Relaxed crystal structures

Rb2MoO2S2 (C2/c), relaxed in r2SCAN+rVV10:
{"group": "C2/c", "cell": {"a": 11.183, "b": 7.343, "c": 9.561, "beta": 118.93}, "sites": [["Rb", "8f", 0.2011, 0.0572, 0.3362], ["Mo", "4e", 0, 0.5782, 0.25], ["O", "8f", 0.1473, 0.4446, 0.3231], ["S", "8f", 0.0143, 0.2439, 0.9454]]}

Ba5O4S (I4/m), relaxed in r2SCAN+rVV10:
{"group": "I4/m", "cell": {"a": 8.957, "c": 5.81}, "sites": [["S", "2a", 0, 0, 0], ["Ba", "2b", 0, 0, 0.5], ["Ba", "8h", 0.3225, 0.1217, 0], ["O", "8h", 0.1993, 0.3937, 0]]}

BaCdOS (P63mc), relaxed in r2SCAN+rVV10:
{"group": "P6_3mc", "cell": {"a": 4.201, "c": 12.294}, "sites": [["Ba", "2b", "1/3", "2/3", 0.7617], ["Cd", "2a", 0, 0, -0.0045], ["O", "2a", 0, 0, 0.3231], ["S", "2b", "1/3", "2/3", 0.0686]]}

Ba2CdO2S (R3m), relaxed in r2SCAN+rVV10:
{"group": "R3m", "cell": {"a": 4.079, "c": 28.538}, "sites": [["Cd", "3a", 0, 0, 0], ["S", "3a", 0, 0, 0.3706], ["Ba", "3a", 0, 0, 0.7851], ["O", "3a", 0, 0, 0.1576], ["Ba", "3a", 0, 0, 0.5599], ["O", "3a", 0, 0, 0.9263]]}

Ba3Cd2O3S2 (R3m), relaxed in r2SCAN+rVV10:
{"group": "R3m", "cell": {"a": 4.147, "c": 46.526}, "sites": [["Cd", "3a", 0, 0, 0], ["S", "3a", 0, 0, 0.354], ["Ba", "3a", 0, 0, 0.7378], ["O", "3a", 0, 0, 0.0929], ["Ba", "3a", 0, 0, 0.4693], ["O", "3a", 0, 0, 0.8201], ["Cd", "3a", 0, 0, 0.8654], ["S", "3a", 0, 0, 0.5528], ["Ba", "3a", 0, 0, 0.2701], ["O", "3a", 0, 0, 0.9546]]}

Ra3Cd2O3S2 (R3m), relaxed in r2SCAN+rVV10:
{"group": "R3m", "cell": {"a": 4.227, "c": 47.699}, "sites": [["Cd", "3a", 0, 0, 0], ["S", "3a", 0, 0, 0.3525], ["Ra", "3a", 0, 0, 0.7371], ["O", "3a", 0, 0, 0.0932], ["Ra", "3a", 0, 0, 0.4703], ["O", "3a", 0, 0, 0.8223], ["Cd", "3a", 0, 0, 0.8664], ["S", "3a", 0, 0, 0.5523], ["Ra", "3a", 0, 0, 0.2702], ["O", "3a", 0, 0, 0.9559]]}
